Relaxed structures from a DFT study of interstitial H in amorphous Ga-Zn oxide (Ga:Zn = 1:2)

They can include metastable forms and reference structures, such as a clean host or a free molecule. Learned potentials proposed many of the starting structures, and made any amorphous part.

A periodic cell (Ga24HO84Zn48, charge +1), relaxed in HSE06:
157
Lattice="12.6194 0 0 0 12.6194 0 0 0 12.6194" pbc="T T T"
O 3.1 0.115 0.035
Zn 2.065 1.891 0.084
O 8.687 12.019 0.076
Ga 10.154 0.463 0.168
O 3.261 3.391 0.155
Ga 2.574 10.885 0.223
Zn 3.489 7.416 0.389
O 1.711 8.454 0.42
O 6.742 9.415 0.474
Zn 11.828 10.335 0.474
Zn 4.797 0.494 1.035
O 11.741 3.792 0.969
Zn 7.64 7.687 0.961
Zn 8.413 10.387 1.02
O 2.274 6.015 1.239
O 9.476 8.58 1.154
Ga 5.159 9.723 1.392
Ga 6.107 3.626 1.471
O 0.966 1.644 1.631
Ga 3.23 4.517 1.623
O 11.78 7.163 1.633
O 10.475 1.184 1.796
O 5.008 5.082 1.8
Ga 1.076 7.317 1.755
O 5.459 1.998 2.009
Ga 11.96 2.303 2.031
O 2.046 10.968 1.955
O 4.42 8.182 2.09
Zn 11.356 5.25 2.175
O 5.23 11.397 2.196
O 11.814 10.013 2.312
Ga 10.749 8.544 2.548
Zn 1.748 0.219 2.551
O 7.541 3.809 2.58
O 7.349 6.958 2.732
O 8.059 10.376 2.928
O 3.008 3.651 3.184
Zn 5.377 6.406 3.185
Zn 6.88 11.925 3.172
O 8.134 0.671 3.342
H 11.146 11.964 3.297
O 9.827 5.413 3.434
Zn 0.842 10.394 3.384
Zn 4.283 2.282 3.535
Ga 8.02 5.341 3.462
O 1.428 7.686 3.547
O 3.409 0.577 3.595
Ga 9.856 1.324 3.677
O 12.612 5.123 3.725
Zn 7.986 8.534 3.716
O 11.459 2.407 3.788
Zn 3.373 8.267 3.824
Zn 7.359 2.334 3.869
Zn 4.036 11.416 3.889
Zn 1.427 3.926 4.148
O 10.647 12.182 4.097
O 9.977 8.784 4.189
Zn 9.345 10.777 4.335
O 0.905 12.307 4.254
Zn 10.691 4.055 4.512
O 6.707 5.393 4.809
Ga 0.653 6.492 4.825
O 4.386 6.938 4.837
O 3.208 9.952 4.802
O 9.062 2.589 4.929
O 6.535 8.791 4.903
O 5.733 2.209 5.011
O 5.798 11.78 5.03
Zn 2.157 0.849 5.163
O 0.342 9.928 5.194
O 1.521 2.612 5.544
Zn 12.109 12.002 5.544
O 1.893 5.425 5.743
Zn 11.358 8.951 5.72
Zn 6.163 7.097 5.771
O 11.916 7.139 5.877
Ga 6.616 10.306 5.85
Ga 5.367 0.691 6.01
Zn 6.067 3.931 5.985
O 8.376 10.822 5.991
Ga 1.923 9.755 6.101
O 11.063 4.004 6.421
O 3.601 0.583 6.492
Zn 12.435 2.624 6.506
Zn 3.287 6.622 6.454
O 11.982 0.81 6.806
Zn 9.246 3.225 6.792
Zn 2.496 3.784 6.764
O 11.013 10.614 6.795
O 1.943 8.086 6.886
Zn 11.237 5.809 7.077
O 4.416 3.631 7.181
O 7.525 4.072 7.29
O 7.194 7.176 7.428
O 6.188 9.988 7.59
Ga 9.327 10.659 7.563
O 1.764 10.775 7.686
O 6.024 0.705 7.79
Zn 2.965 12.261 8.007
O 4.182 6.409 8.136
O 1.058 3.253 8.179
Ga 7.878 5.634 8.171
Zn 12.429 10.878 8.205
Zn 10.818 0.626 8.27
Ga 0.757 7.834 8.274
Zn 7.864 0.892 8.415
Zn 4.398 2.092 8.384
O 9.713 5.753 8.351
O 9.543 2.171 8.458
O 0.032 6.173 8.471
Ga 7.161 8.691 8.503
O 9.224 12.177 8.531
Zn 5.099 4.815 8.648
O 12.097 9.034 8.743
O 8.958 9.197 8.652
Zn 5.77 11.478 8.736
O 3.001 1.12 9.319
Zn 1.137 1.68 9.293
Ga 0.75 4.696 9.293
O 12.479 12.512 9.335
Zn 2.537 10.068 9.531
O 3.971 11.271 9.49
O 6.721 5.479 9.681
Zn 3.219 6.821 9.728
Zn 10.508 8.571 9.746
O 1.915 8.281 9.79
O 4.857 3.272 10.008
Ga 10.455 5.387 10.007
O 6.161 8.422 10.022
O 2.26 5.155 10.124
Ga 9.259 2.475 10.25
O 7.588 1.653 10.317
O 11.905 4.295 10.326
O 6.801 11.159 10.275
Zn 3.869 0.118 10.823
O 9.248 4.206 10.754
Ga 6.039 6.815 10.831
O 10.261 6.972 10.83
Ga 6.034 2.39 11.1
Ga 0.243 12.419 11.126
Zn 3.574 4.351 11.19
O 0.731 1.637 11.253
Zn 0.825 8.79 11.345
Zn 5.851 9.887 11.283
O 1.458 10.918 11.296
O 10.39 1.708 11.447
O 4.304 6.527 11.411
Zn 7.388 12.511 11.392
Zn 7.759 4.884 11.6
O 11.602 9.152 11.627
O 5.527 0.753 11.761
Zn 11.855 3.04 11.802
O 7.253 6.574 12.16
O 6.636 3.544 12.35
O 4.152 9.966 12.434
Zn 10.713 7.654 12.51
O 11.686 12.087 12.452

A periodic cell (Ga24HO84Zn48, charge +1), relaxed in r2SCAN:
157
Lattice="12.6194 0 0 0 12.6194 0 0 0 12.6194" pbc="T T T"
O 3.117 0.091 0.028
Zn 2.02 1.785 0.2
O 8.411 12.191 0.209
Ga 9.92 0.578 0.303
O 3.219 3.296 0.315
O 6.704 9.411 0.433
Zn 11.818 10.335 0.375
Ga 2.547 10.96 0.428
Zn 3.451 7.47 0.455
O 1.617 8.314 0.529
Zn 4.812 0.553 0.942
O 11.805 3.766 0.916
Zn 7.677 7.712 0.9
Zn 8.349 10.438 0.983
O 9.447 8.653 1.05
O 2.406 5.943 1.244
Ga 6.155 3.595 1.397
Ga 5.156 9.718 1.403
O 11.675 7.082 1.547
O 0.882 1.352 1.701
Ga 3.294 4.467 1.763
Ga 1.013 7.001 1.794
O 10.325 1.38 1.925
O 5.069 5.015 1.874
O 5.46 1.997 1.996
Ga 11.955 2.268 1.983
O 5.156 11.427 2.144
Zn 11.329 5.177 2.16
O 4.501 8.155 2.157
O 11.88 9.875 2.188
O 2.183 10.995 2.242
O 7.626 3.793 2.486
Ga 10.701 8.519 2.452
O 7.419 6.947 2.685
O 7.983 10.365 2.896
Zn 1.509 0.135 3.011
Zn 5.45 6.448 3.141
Zn 0.969 9.753 3.083
Zn 6.749 11.866 3.199
O 7.938 0.655 3.319
O 0.387 5.455 3.265
O 3.046 3.744 3.446
Ga 8.083 5.33 3.406
O 1.533 7.841 3.445
Zn 4.329 2.253 3.539
O 9.903 5.332 3.482
Ga 9.682 1.062 3.687
O 11.997 2.784 3.727
Zn 7.956 8.543 3.703
O 3.336 0.647 3.751
Zn 7.36 2.388 3.819
Zn 1.096 3.656 3.846
Zn 3.908 11.43 3.785
Zn 3.515 8.267 3.906
O 9.957 8.761 4.119
O 10.529 12.196 4.232
Zn 9.312 10.779 4.258
Zn 10.629 3.878 4.524
Ga 0.751 6.595 4.696
O 6.811 5.365 4.78
O 6.462 8.774 4.847
O 9.22 2.484 4.865
O 4.422 6.84 4.895
O 3.288 9.952 4.853
O 1.003 12.521 4.899
O 5.793 2.235 5.015
O 0.343 9.835 4.966
O 5.696 11.763 5.028
Zn 12.016 11.622 5.197
Zn 2.331 1.157 5.406
O 1.687 2.953 5.597
Zn 3.097 4.305 5.643
Zn 11.324 8.914 5.645
Zn 6.225 7.058 5.733
O 1.946 5.824 5.817
O 11.982 7.144 5.777
Ga 6.543 10.288 5.844
Zn 6.199 3.931 6.014
Ga 1.861 9.972 5.989
O 8.349 10.686 5.962
Ga 5.452 0.714 6.057
O 11.166 4.042 6.416
H 0.121 0.704 6.51
Zn 3.346 6.905 6.63
O 3.735 0.958 6.747
O 11.09 10.604 6.732
Zn 0.199 3.119 6.79
Zn 9.4 3.184 6.833
O 4.448 3.918 7.014
Zn 11.286 5.883 7.03
O 12.333 1.237 7.218
O 2.132 8.463 7.158
O 7.688 4.014 7.26
O 7.182 7.115 7.412
Ga 9.368 10.593 7.488
O 1.676 11.009 7.536
O 6.325 0.394 7.628
O 6.094 9.873 7.57
Zn 2.969 12.356 8.024
Zn 3.496 2.605 8.246
Ga 7.919 5.593 8.164
O 9.762 5.792 8.278
O 4.084 6.578 8.347
Ga 0.78 7.828 8.336
Zn 12.44 10.816 8.285
Zn 10.917 0.576 8.361
Zn 7.994 0.794 8.354
O 1.375 3.232 8.439
O 0.143 6.127 8.415
O 9.64 2.1 8.471
Ga 7.153 8.648 8.482
O 9.373 12.091 8.504
Zn 5.021 4.944 8.637
O 12.026 8.967 8.615
O 8.956 9.162 8.613
Zn 5.785 11.445 8.689
Zn 2.852 9.7 8.804
O 2.876 1.103 9.408
Zn 0.978 1.539 9.376
Ga 0.835 4.713 9.399
O 3.922 11.163 9.358
O 12.414 12.392 9.499
O 6.699 5.464 9.643
O 1.889 8.368 9.843
Zn 10.498 8.585 9.766
O 4.611 3.418 9.94
Ga 10.459 5.382 9.946
Zn 3.129 6.853 9.978
O 6.181 8.414 10.035
O 7.49 1.685 10.188
Ga 9.18 2.469 10.226
O 11.866 4.225 10.222
O 6.72 11.166 10.305
O 2.095 5.298 10.516
O 9.172 4.231 10.602
Zn 3.807 0.025 10.763
Ga 6.03 6.802 10.839
O 10.215 6.941 10.801
Ga 5.881 2.454 10.879
Zn 5.765 9.873 11.28
Ga 0.05 12.431 11.343
O 0.614 1.612 11.379
Zn 3.493 4.367 11.375
Zn 0.891 8.886 11.44
Zn 7.247 12.589 11.37
O 4.33 6.539 11.524
O 11.58 9.134 11.5
O 5.413 0.833 11.633
O 10.223 1.793 11.554
Zn 7.731 4.853 11.556
Zn 11.795 3.042 11.758
O 1.102 10.942 11.873
O 6.532 3.523 12.229
O 7.236 6.52 12.178
Zn 10.759 7.636 12.453
O 4.04 9.917 12.507
O 11.335 12.106 12.528

A periodic cell (Ga24HO84Zn48, charge +1), relaxed in HSE06:
157
Lattice="12.6194 0 0 0 12.6194 0 0 0 12.6194" pbc="T T T"
O 3.117 0.108 0.024
Zn 2.009 1.789 0.213
O 8.421 12.186 0.202
Ga 9.921 0.578 0.3
O 3.205 3.305 0.317
O 6.696 9.41 0.44
Zn 11.833 10.352 0.373
Ga 2.549 10.986 0.429
Zn 3.45 7.447 0.468
O 1.619 8.292 0.53
Zn 4.821 0.546 0.938
O 11.784 3.764 0.92
Zn 7.671 7.707 0.896
Zn 8.344 10.435 0.983
O 9.444 8.648 1.051
O 2.402 5.933 1.26
Ga 6.147 3.592 1.402
Ga 5.143 9.724 1.394
O 11.676 7.082 1.551
O 0.874 1.368 1.714
Ga 3.293 4.46 1.769
Ga 1.012 6.993 1.801
O 10.33 1.366 1.924
O 5.063 5.01 1.881
O 5.441 2.004 1.992
Ga 11.945 2.273 1.985
O 4.5 8.164 2.149
O 5.155 11.423 2.149
Zn 11.33 5.179 2.171
O 11.882 9.87 2.18
O 2.17 11.009 2.234
Ga 10.705 8.52 2.44
O 7.612 3.791 2.49
O 7.419 6.939 2.682
O 7.983 10.361 2.895
Zn 1.502 0.145 3.019
Zn 0.97 9.75 3.075
Zn 5.453 6.439 3.152
Zn 6.75 11.853 3.215
O 7.933 0.652 3.292
O 0.392 5.468 3.264
O 3.044 3.735 3.445
Ga 8.077 5.325 3.402
O 1.532 7.843 3.444
Zn 4.324 2.241 3.543
O 9.89 5.314 3.481
Ga 9.672 1.045 3.678
O 11.992 2.811 3.713
Zn 7.962 8.538 3.692
O 3.328 0.642 3.774
Zn 7.362 2.376 3.817
Zn 1.094 3.664 3.85
Zn 3.909 11.432 3.786
Zn 3.518 8.265 3.898
O 9.966 8.756 4.105
O 10.517 12.185 4.221
Zn 9.31 10.763 4.262
Zn 10.611 3.862 4.53
Ga 0.757 6.598 4.695
O 6.812 5.362 4.777
O 3.276 9.951 4.844
O 9.216 2.459 4.863
O 4.438 6.859 4.9
O 6.492 8.774 4.86
O 0.952 12.575 4.895
O 5.797 2.223 5.02
O 0.352 9.845 4.965
O 5.704 11.754 5.039
Zn 12.003 11.615 5.191
Zn 2.32 1.157 5.42
O 1.676 2.958 5.601
Zn 11.333 8.906 5.627
Zn 3.083 4.298 5.658
Zn 6.249 7.059 5.733
O 1.964 5.837 5.802
O 11.986 7.138 5.769
Ga 6.558 10.285 5.851
Zn 6.201 3.922 6.014
Ga 1.864 9.955 5.99
O 8.357 10.686 5.968
Ga 5.453 0.707 6.06
H 0.069 0.73 6.417
O 11.154 4.046 6.417
Zn 3.353 6.912 6.633
O 3.738 0.953 6.748
O 11.093 10.591 6.73
Zn 0.181 3.098 6.793
Zn 9.4 3.183 6.84
O 4.449 3.915 7.017
Zn 11.288 5.883 7.034
O 12.291 1.223 7.155
O 2.127 8.461 7.161
O 7.689 4.022 7.257
O 7.195 7.112 7.422
Ga 9.378 10.592 7.488
O 1.692 11.001 7.528
O 6.328 0.382 7.624
O 6.11 9.863 7.57
Zn 2.97 12.357 8.03
Zn 3.51 2.596 8.247
Ga 7.923 5.591 8.167
Zn 10.916 0.584 8.348
O 9.762 5.788 8.287
O 4.09 6.574 8.349
Ga 0.784 7.837 8.348
Zn 12.454 10.827 8.269
Zn 7.994 0.786 8.362
O 1.345 3.231 8.447
O 0.156 6.136 8.409
O 9.632 2.099 8.479
Ga 7.168 8.644 8.483
O 9.38 12.09 8.493
Zn 5.023 4.939 8.641
O 12.043 8.982 8.633
O 8.963 9.168 8.614
Zn 5.792 11.43 8.689
Zn 2.853 9.704 8.802
O 2.879 1.106 9.409
Zn 0.992 1.562 9.415
Ga 0.825 4.72 9.398
O 3.925 11.169 9.351
O 12.423 12.414 9.488
O 6.703 5.463 9.641
O 1.9 8.37 9.843
Zn 10.509 8.595 9.774
O 4.619 3.411 9.948
Ga 10.449 5.387 9.956
Zn 3.133 6.846 9.978
O 6.2 8.406 10.034
O 7.49 1.691 10.192
Ga 9.176 2.473 10.229
O 11.864 4.25 10.235
O 6.723 11.17 10.307
O 2.101 5.289 10.499
O 9.172 4.23 10.611
Zn 3.815 0.026 10.762
Ga 6.036 6.798 10.833
O 10.228 6.947 10.801
Ga 5.886 2.452 10.888
Zn 5.796 9.861 11.282
Ga 0.042 12.435 11.331
O 0.601 1.613 11.393
Zn 3.487 4.36 11.372
Zn 0.904 8.887 11.448
Zn 7.256 12.592 11.367
O 4.339 6.546 11.52
O 11.594 9.134 11.512
O 5.421 0.832 11.634
O 10.21 1.8 11.559
Zn 7.727 4.845 11.566
Zn 11.778 3.055 11.761
O 1.1 10.957 11.88
O 6.528 3.52 12.238
O 7.246 6.523 12.164
Zn 10.764 7.643 12.454
O 4.04 9.954 12.506
O 11.326 12.108 12.505

A periodic cell (Ga24HO84Zn48, charge -1), relaxed in r2SCAN:
157
Lattice="12.6194 0 0 0 12.6194 0 0 0 12.6194" pbc="T T T"
O 3.034 12.586 0.069
Zn 1.992 1.643 0.207
O 8.453 12.159 0.219
Ga 9.963 0.543 0.291
O 2.978 3.304 0.273
O 1.407 8.875 0.418
Zn 11.936 10.302 0.354
Ga 2.411 10.699 0.356
O 6.72 9.419 0.457
Zn 4.059 6.745 0.793
Zn 7.664 7.707 0.907
Zn 4.702 0.432 0.989
O 11.924 3.779 0.996
O 2.164 6.064 0.957
Zn 8.386 10.414 1.004
O 9.47 8.646 1.051
Ga 5.1 9.728 1.332
Ga 5.746 3.657 1.42
O 11.774 7.145 1.521
Ga 1.108 7.434 1.525
O 0.824 1.178 1.691
Ga 2.48 4.372 1.726
O 10.323 1.413 1.875
O 4.57 5.061 1.882
O 5.242 1.987 1.96
Ga 11.991 2.223 2.01
O 4.39 8.21 2.063
Zn 11.409 5.271 2.173
O 11.847 9.934 2.191
O 2.207 10.915 2.207
O 5.229 11.406 2.176
O 7.222 3.896 2.52
Ga 10.722 8.542 2.456
O 7.551 7.027 2.682
O 8.137 10.419 2.938
Zn 1.576 0.019 2.979
Zn 0.925 9.808 3.122
O 7.984 0.719 3.25
Zn 6.854 11.874 3.195
O 9.783 5.206 3.306
Ga 7.976 5.381 3.335
O 1.546 7.721 3.353
Ga 9.742 1.114 3.671
Zn 4.526 2.124 3.728
Zn 1.053 3.697 3.717
Zn 4.997 5.607 3.736
Zn 8.006 8.583 3.688
O 3.355 0.645 3.758
Zn 7.44 2.453 3.805
O 11.974 2.615 3.78
H 3.233 4.054 3.772
O 12.528 5.338 3.835
Zn 4 11.434 3.789
Zn 3.567 8.298 3.856
O 10.035 8.741 4.154
O 10.659 12.283 4.221
Zn 9.511 10.804 4.287
O 4.018 3.93 4.358
Zn 10.741 3.985 4.466
O 9.23 2.548 4.814
O 6.71 5.368 4.797
Ga 0.747 6.66 4.794
O 3.351 9.978 4.823
O 6.537 8.831 4.855
O 0.399 9.612 4.924
O 1.238 12.125 4.922
O 4.405 6.96 5.012
O 5.986 2.136 5.14
O 5.781 11.781 5.057
Zn 2.273 1.075 5.41
O 1.621 2.883 5.443
Zn 12.01 12.291 5.558
Zn 6.259 7.141 5.719
Zn 11.368 9.026 5.672
Ga 1.82 10.296 5.805
O 1.955 5.847 5.913
Ga 6.646 10.321 5.856
O 8.436 10.766 5.957
Ga 5.504 0.662 6.147
Zn 6.14 3.877 6.082
Zn 2.893 4.19 6.108
O 12.168 7.309 6.154
O 11.115 4.036 6.398
Zn 0.04 2.831 6.617
O 3.742 0.907 6.744
Zn 3.354 6.982 6.702
O 11.12 10.7 6.728
Zn 9.372 3.173 6.776
O 12.067 1.038 6.892
Zn 11.302 5.814 7.077
O 2.156 8.541 7.068
O 4.463 3.808 7.207
O 7.675 4.029 7.229
O 7.217 7.125 7.413
Ga 9.42 10.658 7.51
O 1.67 11.042 7.519
O 6.178 9.894 7.574
O 6.264 0.433 7.787
Ga 0.671 7.821 7.996
Zn 2.947 12.332 8.064
Ga 7.908 5.581 8.161
Zn 10.878 0.682 8.296
O 1.132 3.163 8.305
O 9.741 5.74 8.328
Zn 12.454 10.904 8.255
Zn 3.778 2.382 8.367
O 4.138 6.594 8.406
Zn 7.967 0.796 8.473
O 9.541 2.165 8.507
O 0.06 6.149 8.496
Ga 7.212 8.654 8.487
O 9.004 9.181 8.581
O 9.368 12.126 8.566
Zn 4.988 4.927 8.739
O 12.089 9.045 8.659
Zn 2.828 9.625 8.654
Zn 5.757 11.402 8.739
Ga 0.756 4.657 9.315
O 3.901 11.084 9.338
Zn 0.988 1.584 9.382
O 12.392 12.511 9.43
O 2.881 1.054 9.471
O 6.728 5.416 9.653
O 1.872 8.301 9.715
Zn 10.528 8.604 9.736
O 4.659 3.313 9.989
Ga 10.419 5.394 10.014
Zn 3.052 6.826 10.009
O 6.256 8.382 10.046
O 7.508 1.68 10.337
Ga 9.191 2.497 10.29
O 11.841 4.265 10.303
O 2.172 5.129 10.293
O 6.786 11.122 10.297
O 9.167 4.24 10.775
Ga 6.032 6.757 10.796
O 10.156 6.982 10.808
Zn 3.729 12.454 10.843
Ga 5.862 2.358 10.997
Zn 0.8 9.033 11.089
Zn 3.471 4.274 11.343
Zn 5.788 9.85 11.269
Ga 0.017 12.471 11.27
O 0.599 1.64 11.375
Zn 7.239 12.524 11.426
O 4.359 6.355 11.49
O 11.523 9.183 11.454
O 10.274 1.784 11.563
O 1.148 11.023 11.588
O 5.381 0.718 11.684
Zn 7.652 4.794 11.662
Zn 11.829 3.066 11.821
O 7.124 6.479 12.242
O 6.326 3.569 12.302
Zn 10.748 7.687 12.438
O 4.116 10.06 12.396
O 11.371 12.067 12.504

A periodic cell (Ga24HO84Zn48, charge -1), relaxed in HSE06:
157
Lattice="12.6194 0 0 0 12.6194 0 0 0 12.6194" pbc="T T T"
O 3.034 12.592 0.061
Zn 1.98 1.641 0.213
O 8.447 12.166 0.22
Ga 9.948 0.558 0.289
O 2.963 3.307 0.264
Zn 11.95 10.332 0.33
O 1.45 8.858 0.429
Ga 2.419 10.708 0.367
O 6.717 9.419 0.46
Zn 4.05 6.739 0.795
Zn 7.667 7.708 0.902
Zn 4.709 0.429 0.984
O 11.917 3.776 1.007
O 2.159 6.059 0.964
O 9.473 8.653 1.047
Zn 8.383 10.417 1.002
Ga 5.098 9.731 1.326
Ga 5.745 3.658 1.425
O 11.776 7.149 1.52
Ga 1.108 7.428 1.529
O 0.82 1.187 1.704
Ga 2.471 4.365 1.72
O 10.324 1.41 1.874
O 4.577 5.059 1.883
O 5.227 1.995 1.956
Ga 11.985 2.224 2.016
O 4.394 8.217 2.058
Zn 11.409 5.276 2.182
O 11.864 9.932 2.16
O 2.21 10.924 2.21
O 5.231 11.403 2.174
Ga 10.733 8.556 2.437
O 7.22 3.894 2.521
O 7.574 7.022 2.674
O 8.14 10.418 2.935
Zn 1.581 0.024 2.982
Zn 0.927 9.799 3.11
O 7.982 0.718 3.232
Zn 6.857 11.865 3.203
O 9.777 5.189 3.305
Ga 7.977 5.377 3.328
O 1.54 7.72 3.353
Ga 9.734 1.109 3.662
Zn 4.52 2.125 3.723
Zn 1.038 3.69 3.74
Zn 4.997 5.601 3.744
Zn 8.024 8.579 3.679
O 3.356 0.644 3.775
Zn 7.441 2.444 3.801
O 11.962 2.612 3.78
H 3.239 4.055 3.769
O 12.532 5.339 3.833
Zn 4 11.433 3.781
Zn 3.569 8.298 3.854
O 10.053 8.749 4.134
O 10.65 12.283 4.209
Zn 9.511 10.801 4.289
O 4.012 3.929 4.357
Zn 10.725 3.968 4.468
O 9.222 2.531 4.813
O 6.716 5.362 4.789
Ga 0.75 6.652 4.793
O 3.342 9.982 4.816
O 6.575 8.821 4.866
O 0.403 9.623 4.916
O 1.234 12.133 4.927
O 4.416 6.969 5.011
O 5.984 2.123 5.135
O 5.794 11.768 5.06
Zn 2.28 1.074 5.422
O 1.613 2.874 5.466
Zn 11.998 12.3 5.548
Zn 6.275 7.134 5.714
Zn 11.382 9.02 5.662
Ga 1.815 10.319 5.788
O 1.97 5.846 5.898
Ga 6.662 10.312 5.857
O 8.442 10.768 5.96
Ga 5.512 0.648 6.139
Zn 6.145 3.864 6.079
Zn 2.891 4.183 6.107
O 12.17 7.302 6.141
O 11.099 4.046 6.393
Zn 0.019 2.826 6.633
O 3.758 0.892 6.748
Zn 3.35 6.991 6.696
O 11.118 10.693 6.724
Zn 9.371 3.171 6.781
O 12.031 1.036 6.884
Zn 11.296 5.82 7.081
O 2.148 8.536 7.073
O 4.468 3.8 7.207
O 7.675 4.033 7.226
O 7.224 7.119 7.416
Ga 9.425 10.655 7.509
O 1.677 11.039 7.508
O 6.192 9.885 7.57
O 6.267 0.425 7.78
Ga 0.671 7.828 8.001
Zn 2.95 12.326 8.07
Ga 7.907 5.577 8.163
Zn 12.46 10.904 8.242
Zn 10.875 0.677 8.31
O 1.056 3.173 8.332
O 9.735 5.739 8.336
Zn 3.847 2.346 8.366
O 4.137 6.589 8.401
Zn 7.967 0.788 8.48
O 9.533 2.159 8.515
O 0.062 6.158 8.487
Ga 7.221 8.646 8.483
O 9.005 9.185 8.579
Zn 2.824 9.622 8.646
O 9.366 12.118 8.562
Zn 4.983 4.924 8.736
O 12.089 9.048 8.65
Zn 5.762 11.385 8.734
Ga 0.734 4.675 9.33
O 3.902 11.084 9.331
Zn 1.005 1.601 9.408
O 12.402 12.511 9.43
O 2.889 1.057 9.465
O 6.722 5.417 9.645
O 1.876 8.308 9.721
Zn 10.536 8.61 9.74
O 4.669 3.304 9.995
Ga 10.398 5.408 10.026
Zn 3.053 6.823 10
O 6.265 8.375 10.04
O 7.504 1.684 10.338
Ga 9.18 2.505 10.288
O 11.834 4.316 10.344
O 2.17 5.129 10.279
O 6.776 11.129 10.302
O 9.15 4.244 10.767
Ga 6.034 6.753 10.787
O 10.142 6.994 10.811
Zn 3.743 12.458 10.841
Ga 5.868 2.362 11.01
Zn 0.827 9.015 11.124
Zn 3.459 4.272 11.334
Zn 5.81 9.835 11.272
Ga 0.001 12.479 11.267
O 0.583 1.64 11.384
Zn 7.239 12.528 11.424
O 4.365 6.361 11.485
O 11.545 9.169 11.457
O 10.253 1.807 11.572
O 1.109 11.026 11.65
O 5.386 0.725 11.687
Zn 7.65 4.796 11.679
Zn 11.813 3.081 11.827
O 7.132 6.49 12.226
O 6.333 3.565 12.313
Zn 10.75 7.695 12.436
O 4.12 10.08 12.398
O 11.335 12.077 12.472

A periodic cell (Ga24HO84Zn48, charge -1), relaxed in r2SCAN:
157
Lattice="12.6194 0 0 0 12.6194 0 0 0 12.6194" pbc="T T T"
O 3.06 3.249 0.201
O 8.43 12.16 0.242
Ga 9.917 0.587 0.303
Zn 1.995 1.609 0.284
Zn 11.873 10.371 0.345
Zn 3.498 7.579 0.404
Ga 2.476 10.75 0.393
O 1.698 8.625 0.458
O 6.739 9.432 0.49
Zn 4.757 0.477 1.015
O 11.839 3.816 1.014
Zn 7.666 7.709 0.951
O 2.237 6.114 1.136
O 9.459 8.622 1.128
Zn 8.368 10.451 1.081
O 0.487 1.088 1.406
Ga 6.007 3.658 1.441
Ga 5.177 9.729 1.437
Ga 3.079 4.557 1.55
O 11.765 7.14 1.577
Ga 1.047 7.374 1.721
O 4.871 5.063 1.835
O 10.203 1.436 1.91
O 5.401 2.019 2.034
Ga 11.864 2.26 2.009
H 2.89 1.018 2.11
Zn 11.406 5.256 2.232
O 4.467 8.179 2.166
O 11.945 9.885 2.157
O 2.239 10.947 2.237
O 5.165 11.412 2.214
O 7.487 3.819 2.512
Ga 10.753 8.557 2.49
Zn 1.491 0.194 2.745
O 7.371 6.946 2.726
O 8.075 10.343 2.989
Zn 3.789 2.092 3.138
O 2.7 3.653 3.076
O 7.903 0.619 3.24
Zn 5.388 6.424 3.164
Zn 0.91 9.994 3.264
Ga 8.031 5.309 3.434
O 9.848 5.343 3.446
Zn 6.759 11.78 3.35
O 1.477 7.855 3.502
Ga 9.611 1.075 3.701
Zn 7.119 2.283 3.688
O 0.109 5.379 3.693
Zn 3.77 11.464 3.725
O 11.967 2.645 3.774
Zn 8.033 8.509 3.752
Zn 3.487 8.313 3.907
Zn 1.015 3.674 3.968
O 10.055 8.729 4.173
O 10.584 12.255 4.22
Zn 9.443 10.787 4.338
O 3.932 0.646 4.377
Zn 10.622 3.881 4.465
O 1.199 12.409 4.56
O 9.187 2.512 4.833
O 6.774 5.377 4.819
Ga 0.778 6.607 4.849
O 4.427 6.919 4.885
O 6.545 8.726 4.9
O 3.292 9.981 4.859
O 0.327 9.945 5.07
O 5.862 11.681 5.142
O 6.008 2.23 5.221
Zn 12.084 12.193 5.418
Zn 2.27 1.052 5.475
O 1.595 2.843 5.633
Zn 11.363 9.029 5.727
Zn 6.25 7.038 5.776
Ga 5.231 0.691 5.854
Ga 6.638 10.221 5.908
Zn 6.189 3.922 6.047
O 1.973 5.774 5.966
Ga 1.88 9.992 6.008
O 8.444 10.584 6
O 12.188 7.313 6.127
O 11.08 4.034 6.377
Zn 2.762 4.087 6.441
Zn 3.437 6.884 6.608
Zn 12.524 2.718 6.665
Zn 9.293 3.166 6.754
O 11.074 10.661 6.811
O 3.618 0.867 6.896
O 12.092 0.87 6.854
Zn 11.297 5.812 7.052
O 2.177 8.445 7.118
O 4.488 3.794 7.194
O 7.659 4.07 7.325
O 7.219 7.152 7.465
O 6.16 9.906 7.641
Ga 9.384 10.627 7.57
O 1.672 10.968 7.577
O 6.035 0.639 7.763
Ga 0.689 7.804 8.13
Zn 10.843 0.603 8.225
Ga 7.932 5.625 8.229
Zn 2.82 12.341 8.2
Zn 7.838 0.842 8.347
Zn 4.354 2.076 8.303
O 0.914 3.147 8.337
O 9.774 5.842 8.333
O 4.178 6.564 8.326
Zn 12.424 10.902 8.266
O 9.575 2.139 8.442
O 0.049 6.133 8.501
Ga 7.21 8.676 8.547
O 9.239 12.168 8.51
Zn 5.062 4.906 8.704
O 12.091 9.027 8.717
O 9 9.196 8.698
Zn 5.708 11.511 8.657
Zn 2.849 9.599 8.787
Ga 0.719 4.647 9.343
Zn 1.069 1.585 9.402
O 3.884 11.078 9.389
O 12.428 12.492 9.456
O 2.973 1.129 9.562
O 6.7 5.491 9.712
O 1.869 8.239 9.764
Zn 10.533 8.581 9.802
O 4.839 3.215 9.928
Zn 3.125 6.747 9.937
Ga 10.431 5.427 10.015
O 6.315 8.428 10.119
Ga 9.231 2.46 10.219
O 2.274 5.015 10.175
O 7.568 1.613 10.288
O 6.642 11.178 10.277
O 11.879 4.392 10.452
O 9.136 4.229 10.587
Zn 3.856 12.517 10.831
Ga 6.027 6.829 10.895
O 10.079 6.972 10.869
Ga 6.013 2.345 11.047
Zn 3.316 3.746 11.044
Zn 0.852 8.934 11.236
Zn 5.748 9.871 11.293
Ga 0.006 12.497 11.309
O 0.633 1.655 11.364
Zn 7.297 12.485 11.395
O 4.303 6.765 11.481
O 11.581 9.077 11.545
O 10.261 1.846 11.591
Zn 7.723 4.852 11.589
O 5.455 0.747 11.758
O 1.029 10.956 11.817
Zn 11.848 3.063 11.851
O 6.54 3.53 12.315
O 7.163 6.474 12.287
O 11.22 12.044 12.37
Zn 10.713 7.631 12.5
O 4.099 9.865 12.504
O 3.098 12.531 12.615
